Relaxed structures from a DFT study of the reaction AlMe3 → AlMe2* + Me* (dissociative adsorption) on bare Si(100), with buckled dimers (p(2×2))

They can include metastable forms, forms that only their symmetry keeps from distorting, and reference structures, such as a clean host or a free molecule. Many lattices were held, and may come from another functional. Learned potentials proposed many of the starting structures, and made any amorphous part.

A slab (1 Al, 3 C, 25 H and 56 Si atoms), relaxed in r2SCAN+rVV10 with the first 32 atoms held:
85
Lattice="10.8715 0 0 0 10.8715 0 0 0 27.5" pbc="T T F"
H 0.814 0.797 6.007
H 6.227 0.815 6
H 1.92 1.904 6.007
H 7.338 1.927 6
H 3.515 3.532 6.007
H 8.969 3.509 6
H 4.622 4.638 6.007
H 10.08 4.62 6
H 6.25 6.233 6.007
H 0.791 6.251 6
H 7.356 7.339 6.007
H 1.903 7.362 6
H 3.533 8.945 6
H 8.951 8.968 6.007
H 4.644 10.056 6
H 10.057 10.074 6.007
Si 0 0 6.928
Si 5.436 0 6.928
Si 2.718 2.718 6.928
Si 8.154 2.718 6.928
Si 0 5.436 6.928
Si 5.436 5.436 6.928
Si 2.718 8.154 6.928
Si 8.154 8.154 6.928
Si 4.077 1.359 8.287
Si 9.513 1.359 8.287
Si 1.359 4.077 8.287
Si 6.795 4.077 8.287
Si 4.077 6.795 8.287
Si 9.513 6.795 8.287
Si 1.359 9.513 8.287
Si 6.795 9.513 8.287
Si 8.143 0.011 9.644
Si 5.478 2.678 9.643
Si 10.826 2.764 9.639
Si 2.706 5.446 9.645
Si 8.171 5.419 9.641
Si 0.039 8.112 9.644
Si 5.394 8.196 9.636
Si 2.727 10.863 9.643
Si 1.333 1.382 10.897
Si 4.096 4.061 10.907
Si 6.777 6.812 10.887
Si 9.523 9.489 10.909
Si 6.82 1.347 11.093
Si 9.497 4.091 11.102
Si 1.37 6.769 11.095
Si 4.061 9.53 11.087
Si 2.714 2.718 12.224
Si 5.475 5.407 12.21
Si 8.166 8.122 12.218
Si 10.87 10.87 12.222
Si 5.433 0.006 12.486
Si 8.151 2.72 12.513
Si 10.866 5.438 12.514
Si 2.717 8.153 12.485
Si 4.072 1.504 13.742
Si 4.216 6.758 13.703
Si 6.84 9.404 13.715
Si 1.215 9.512 13.741
Si 9.675 1.368 13.762
Si 1.358 3.924 13.764
Si 6.681 4.128 13.754
Si 9.448 6.902 13.752
Si 2.027 0.686 14.504
Si 3.432 4.701 14.482
Si 8.905 10.169 14.484
Si 7.697 5.878 14.973
Si 6.02 7.616 15.018
Si 0.452 2.27 15.224
Si 5.02 3.151 15.166
Si 10.436 8.562 15.161
H 3.986 10.493 16.379
H 8.974 4.583 16.656
C 8.21 5.366 16.711
H 2.487 9.59 16.73
Al 4.452 7.985 16.836
C 3.544 9.711 17.006
H 7.356 4.97 17.267
H 8.628 6.214 17.26
H 4.436 5.535 17.709
H 2.87 6.325 17.957
C 3.955 6.481 17.973
H 3.556 10.07 18.043
H 4.216 6.706 19.015

A slab (1 Al, 3 C, 25 H and 56 Si atoms), relaxed in r2SCAN+rVV10 with the first 32 atoms held:
85
Lattice="10.8715 0 0 0 10.8715 0 0 0 27.5" pbc="T T F"
H 0.814 0.797 6.007
H 6.227 0.815 6
H 1.92 1.904 6.007
H 7.338 1.927 6
H 3.515 3.532 6.007
H 8.969 3.509 6
H 4.622 4.638 6.007
H 10.08 4.62 6
H 6.25 6.233 6.007
H 0.791 6.251 6
H 7.356 7.339 6.007
H 1.903 7.362 6
H 3.533 8.945 6
H 8.951 8.968 6.007
H 4.644 10.056 6
H 10.057 10.074 6.007
Si 0 0 6.928
Si 5.436 0 6.928
Si 2.718 2.718 6.928
Si 8.154 2.718 6.928
Si 0 5.436 6.928
Si 5.436 5.436 6.928
Si 2.718 8.154 6.928
Si 8.154 8.154 6.928
Si 4.077 1.359 8.287
Si 9.513 1.359 8.287
Si 1.359 4.077 8.287
Si 6.795 4.077 8.287
Si 4.077 6.795 8.287
Si 9.513 6.795 8.287
Si 1.359 9.513 8.287
Si 6.795 9.513 8.287
Si 8.142 0.005 9.648
Si 5.478 2.68 9.643
Si 10.828 2.762 9.636
Si 2.711 5.448 9.646
Si 8.176 5.415 9.634
Si 0.035 8.112 9.644
Si 5.389 8.201 9.634
Si 2.721 10.869 9.647
Si 1.328 1.39 10.91
Si 4.088 4.048 10.914
Si 6.782 6.809 10.868
Si 9.539 9.5 10.923
Si 6.817 1.346 11.089
Si 9.499 4.091 11.093
Si 1.372 6.774 11.088
Si 4.056 9.535 11.088
Si 0.004 0.001 12.246
Si 2.716 2.718 12.241
Si 5.455 5.447 12.2
Si 8.133 8.136 12.212
Si 5.409 0.038 12.486
Si 8.18 2.699 12.5
Si 0.02 5.41 12.5
Si 2.683 8.181 12.483
Si 3.992 1.476 13.741
Si 6.655 4.051 13.732
Si 4.159 6.765 13.677
Si 9.542 6.935 13.737
Si 6.825 9.442 13.697
Si 1.257 9.603 13.746
Si 9.698 1.385 13.799
Si 1.34 3.897 13.798
Si 3.398 4.705 14.469
Si 7.557 6.035 14.512
Si 8.892 10.201 14.473
Si 2.219 0.51 14.965
Si 5.896 7.691 14.986
Si 4.98 3.141 15.144
Si 10.454 8.616 15.137
Si 0.491 2.233 15.281
H 3.77 10.022 16.253
C 2.947 10.684 16.579
H 2.71 7.247 16.998
H 2.221 10.097 17.147
H 3.377 0.588 17.218
Al 5.056 8.217 17.257
C 3.492 7.174 17.764
H 6.433 10.32 17.759
H 3.739 6.109 17.855
C 6.064 9.474 18.347
H 3.055 7.496 18.714
H 6.947 8.986 18.779
H 5.471 9.872 19.176

A slab (1 Al, 3 C, 25 H and 56 Si atoms), relaxed in r2SCAN+rVV10 with the first 32 atoms held:
85
Lattice="10.8715 0 0 0 10.8715 0 0 0 27.5" pbc="T T F"
H 0.814 0.797 6.007
H 6.227 0.815 6
H 1.92 1.904 6.007
H 7.338 1.927 6
H 3.515 3.532 6.007
H 8.969 3.509 6
H 4.622 4.638 6.007
H 10.08 4.62 6
H 6.25 6.233 6.007
H 0.791 6.251 6
H 7.356 7.339 6.007
H 1.903 7.362 6
H 3.533 8.945 6
H 8.951 8.968 6.007
H 4.644 10.056 6
H 10.057 10.074 6.007
Si 0 0 6.928
Si 5.436 0 6.928
Si 2.718 2.718 6.928
Si 8.154 2.718 6.928
Si 0 5.436 6.928
Si 5.436 5.436 6.928
Si 2.718 8.154 6.928
Si 8.154 8.154 6.928
Si 4.077 1.359 8.287
Si 9.513 1.359 8.287
Si 1.359 4.077 8.287
Si 6.795 4.077 8.287
Si 4.077 6.795 8.287
Si 9.513 6.795 8.287
Si 1.359 9.513 8.287
Si 6.795 9.513 8.287
Si 8.142 0.01 9.643
Si 5.477 2.676 9.634
Si 10.835 2.756 9.648
Si 8.167 5.425 9.647
Si 2.699 5.455 9.636
Si 0.045 8.108 9.637
Si 5.398 8.192 9.647
Si 2.731 10.857 9.646
Si 1.35 1.375 10.915
Si 4.09 4.061 10.878
Si 6.778 6.808 10.916
Si 9.535 9.489 10.892
Si 6.81 1.344 11.09
Si 9.497 4.094 11.098
Si 1.374 6.781 11.098
Si 4.06 9.529 11.099
Si 2.709 2.748 12.213
Si 5.401 5.446 12.206
Si 8.165 8.156 12.23
Si 0 10.86 12.225
Si 5.44 0.007 12.502
Si 8.148 2.712 12.499
Si 0.008 5.425 12.506
Si 2.728 8.147 12.506
Si 4.034 1.495 13.734
Si 1.429 3.967 13.739
Si 6.66 4.126 13.72
Si 4.179 6.719 13.736
Si 9.652 1.341 13.756
Si 9.533 6.943 13.759
Si 6.805 9.374 13.764
Si 1.213 9.501 13.755
Si 1.971 0.707 14.475
Si 7.456 6.181 14.47
Si 8.866 10.153 14.522
Si 4.851 3.313 15.033
Si 3.13 5.016 15
Si 0.444 2.304 15.146
Si 5.848 7.697 15.136
Si 10.461 8.57 15.227
H 6.225 2.06 16.692
C 5.414 2.791 16.755
H 10.616 4.973 16.892
H 3.209 8.38 16.945
Al 2.063 6.086 16.967
H 4.586 2.344 17.312
H 5.778 3.659 17.312
C 0.434 5.287 17.683
C 2.911 7.67 17.724
H 0.664 4.381 18.257
H 10.778 5.983 18.343
H 3.833 7.408 18.257
H 2.247 8.188 18.423

A slab (1 Al, 3 C, 25 H and 56 Si atoms), relaxed in r2SCAN+rVV10 with the first 32 atoms held:
85
Lattice="10.8715 0 0 0 10.8715 0 0 0 27.5" pbc="T T F"
H 0.814 0.797 6.007
H 6.227 0.815 6
H 1.92 1.904 6.007
H 7.338 1.927 6
H 3.515 3.532 6.007
H 8.969 3.509 6
H 4.622 4.638 6.007
H 10.08 4.62 6
H 6.25 6.233 6.007
H 0.791 6.251 6
H 7.356 7.339 6.007
H 1.903 7.362 6
H 3.533 8.945 6
H 8.951 8.968 6.007
H 4.644 10.056 6
H 10.057 10.074 6.007
Si 0 0 6.928
Si 5.436 0 6.928
Si 2.718 2.718 6.928
Si 8.154 2.718 6.928
Si 0 5.436 6.928
Si 5.436 5.436 6.928
Si 2.718 8.154 6.928
Si 8.154 8.154 6.928
Si 4.077 1.359 8.287
Si 9.513 1.359 8.287
Si 1.359 4.077 8.287
Si 6.795 4.077 8.287
Si 4.077 6.795 8.287
Si 9.513 6.795 8.287
Si 1.359 9.513 8.287
Si 6.795 9.513 8.287
Si 8.131 0.017 9.64
Si 5.468 2.682 9.634
Si 10.847 2.744 9.647
Si 8.168 5.425 9.648
Si 2.692 5.466 9.635
Si 0.037 8.12 9.637
Si 5.4 8.19 9.65
Si 2.744 10.844 9.646
Si 1.366 1.361 10.913
Si 4.083 4.076 10.874
Si 6.779 6.807 10.922
Si 9.521 9.501 10.894
Si 6.788 1.339 11.089
Si 9.505 4.083 11.086
Si 1.376 6.804 11.097
Si 4.07 9.518 11.114
Si 2.758 2.706 12.204
Si 5.405 5.443 12.212
Si 8.167 8.155 12.241
Si 0.042 10.821 12.218
Si 5.43 0.015 12.53
Si 8.134 2.717 12.474
Si 10.87 5.438 12.479
Si 2.72 8.16 12.532
Si 9.571 1.272 13.717
Si 1.494 4.048 13.686
Si 6.662 4.116 13.723
Si 4.183 6.719 13.74
Si 3.964 1.447 13.769
Si 9.536 6.937 13.764
Si 6.798 9.368 13.785
Si 1.276 9.591 13.783
Si 0.788 1.972 14.47
Si 7.459 6.17 14.477
Si 8.895 10.062 14.531
Si 4.878 3.246 15.022
Si 3.194 4.991 15.012
Si 2.317 0.394 15.126
Si 5.847 7.686 15.15
Si 10.536 8.541 15.205
H 10.559 4.729 16.422
H 6.204 1.999 16.718
C 5.417 2.758 16.761
Al 1.929 5.9 16.93
H 4.572 2.336 17.312
H 5.8 3.622 17.31
C 0.27 4.945 17.326
H 3.086 8.146 17.313
H 0.5 3.973 17.783
H 10.495 5.493 18.017
C 2.685 7.361 17.964
H 3.529 7.005 18.569
H 1.953 7.818 18.637

A slab (1 Al, 3 C, 25 H and 56 Si atoms), relaxed in r2SCAN+rVV10 with the first 32 atoms held:
85
Lattice="10.8715 0 0 0 10.8715 0 0 0 27.5" pbc="T T F"
H 0.814 0.797 6.007
H 6.227 0.815 6
H 1.92 1.904 6.007
H 7.338 1.927 6
H 3.515 3.532 6.007
H 8.969 3.509 6
H 4.622 4.638 6.007
H 10.08 4.62 6
H 6.25 6.233 6.007
H 0.791 6.251 6
H 7.356 7.339 6.007
H 1.903 7.362 6
H 3.533 8.945 6
H 8.951 8.968 6.007
H 4.644 10.056 6
H 10.057 10.074 6.007
Si 0 0 6.928
Si 5.436 0 6.928
Si 2.718 2.718 6.928
Si 8.154 2.718 6.928
Si 0 5.436 6.928
Si 5.436 5.436 6.928
Si 2.718 8.154 6.928
Si 8.154 8.154 6.928
Si 4.077 1.359 8.287
Si 9.513 1.359 8.287
Si 1.359 4.077 8.287
Si 6.795 4.077 8.287
Si 4.077 6.795 8.287
Si 9.513 6.795 8.287
Si 1.359 9.513 8.287
Si 6.795 9.513 8.287
Si 8.145 0.011 9.647
Si 5.478 2.676 9.641
Si 10.826 2.763 9.641
Si 2.705 5.446 9.645
Si 8.172 5.419 9.639
Si 0.038 8.113 9.643
Si 5.393 8.197 9.635
Si 2.726 10.864 9.644
Si 1.336 1.383 10.902
Si 4.097 4.058 10.902
Si 6.781 6.814 10.881
Si 9.528 9.49 10.913
Si 6.819 1.348 11.095
Si 9.495 4.092 11.103
Si 1.366 6.77 11.094
Si 4.059 9.533 11.089
Si 0.004 0.001 12.233
Si 2.716 2.72 12.23
Si 5.474 5.411 12.195
Si 8.166 8.124 12.215
Si 5.434 0.007 12.491
Si 8.148 2.723 12.516
Si 10.861 5.441 12.516
Si 2.714 8.153 12.484
Si 6.675 4.137 13.748
Si 4.211 6.748 13.681
Si 6.835 9.395 13.714
Si 9.667 1.367 13.766
Si 4.078 1.505 13.756
Si 1.353 3.929 13.765
Si 9.44 6.906 13.755
Si 1.219 9.506 13.763
Si 2.023 0.696 14.496
Si 3.43 4.702 14.478
Si 8.893 10.166 14.488
Si 7.683 5.89 14.974
Si 5.98 7.613 15.007
Si 0.451 2.271 15.218
Si 5.023 3.161 15.171
Si 10.425 8.561 15.168
H 8.942 4.574 16.651
C 8.194 5.371 16.711
H 4.073 10.802 16.803
Al 4.631 8.327 16.917
H 2.437 7.073 16.954
H 7.336 4.99 17.272
H 8.633 6.21 17.257
H 5.692 10.624 17.444
H 3.701 5.995 17.539
C 4.687 10.192 17.482
C 3.338 7.028 17.582
H 4.285 10.343 18.488
H 3.012 7.234 18.607

A slab (1 Al, 3 C, 25 H and 56 Si atoms), relaxed in r2SCAN+rVV10 with the first 32 atoms held:
85
Lattice="10.8715 0 0 0 10.8715 0 0 0 27.5" pbc="T T F"
H 0.814 0.798 6.007
H 6.227 0.815 6
H 1.92 1.904 6.007
H 7.338 1.927 6
H 3.515 3.532 6.007
H 8.969 3.509 6
H 4.622 4.638 6.007
H 10.08 4.62 6
H 6.25 6.233 6.007
H 0.791 6.251 6
H 7.356 7.339 6.007
H 1.903 7.362 6
H 3.533 8.945 6
H 8.951 8.968 6.007
H 4.644 10.056 6
H 10.057 10.074 6.007
Si 0 0 6.928
Si 5.436 0 6.928
Si 2.718 2.718 6.928
Si 8.154 2.718 6.928
Si 0 5.436 6.928
Si 5.436 5.436 6.928
Si 2.718 8.154 6.928
Si 8.154 8.154 6.928
Si 4.077 1.359 8.287
Si 9.513 1.359 8.287
Si 1.359 4.077 8.287
Si 6.795 4.077 8.287
Si 4.077 6.795 8.287
Si 9.513 6.795 8.287
Si 1.359 9.513 8.287
Si 6.795 9.513 8.287
Si 8.143 0 9.648
Si 5.478 2.666 9.631
Si 10.84 2.759 9.644
Si 8.188 5.419 9.639
Si 2.699 5.453 9.637
Si 0.03 8.111 9.646
Si 5.395 8.196 9.638
Si 2.723 0.003 9.65
Si 1.345 1.396 10.934
Si 4.078 4.037 10.872
Si 6.79 6.807 10.879
Si 9.514 9.476 10.93
Si 6.814 1.336 11.087
Si 9.525 4.103 11.1
Si 1.368 6.783 11.093
Si 4.053 9.533 11.084
Si 5.432 5.422 12.133
Si 10.861 -0.001 12.23
Si 2.685 2.786 12.263
Si 8.105 8.144 12.272
Si 5.418 0.01 12.492
Si 8.177 2.709 12.468
Si 0.032 5.433 12.537
Si 2.715 8.159 12.483
Si 4.173 6.675 13.61
Si 4.034 1.504 13.725
Si 6.685 4.106 13.657
Si 1.211 9.524 13.75
Si 9.664 1.373 13.757
Si 9.538 6.945 13.781
Si 6.752 9.399 13.797
Si 1.464 4.031 13.85
Si 1.979 0.726 14.492
Si 7.492 6.125 14.458
Si 8.831 10.198 14.494
Si 4.896 3.313 14.988
Si 3.25 5.063 15.068
Si 5.807 7.625 15.069
Si 0.446 2.317 15.18
Si 10.411 8.638 15.188
H 2.654 8.825 16.126
H 6.229 1.893 16.537
C 5.493 2.692 16.665
Al 4.02 6.747 16.862
C 2.856 8.316 17.074
H 4.65 2.297 17.24
H 5.951 3.499 17.241
H 1.888 8.062 17.518
H 3.348 9.04 17.735
H 5.931 5.548 18.158
C 4.948 5.959 18.404
H 4.36 5.155 18.861
H 5.104 6.729 19.168
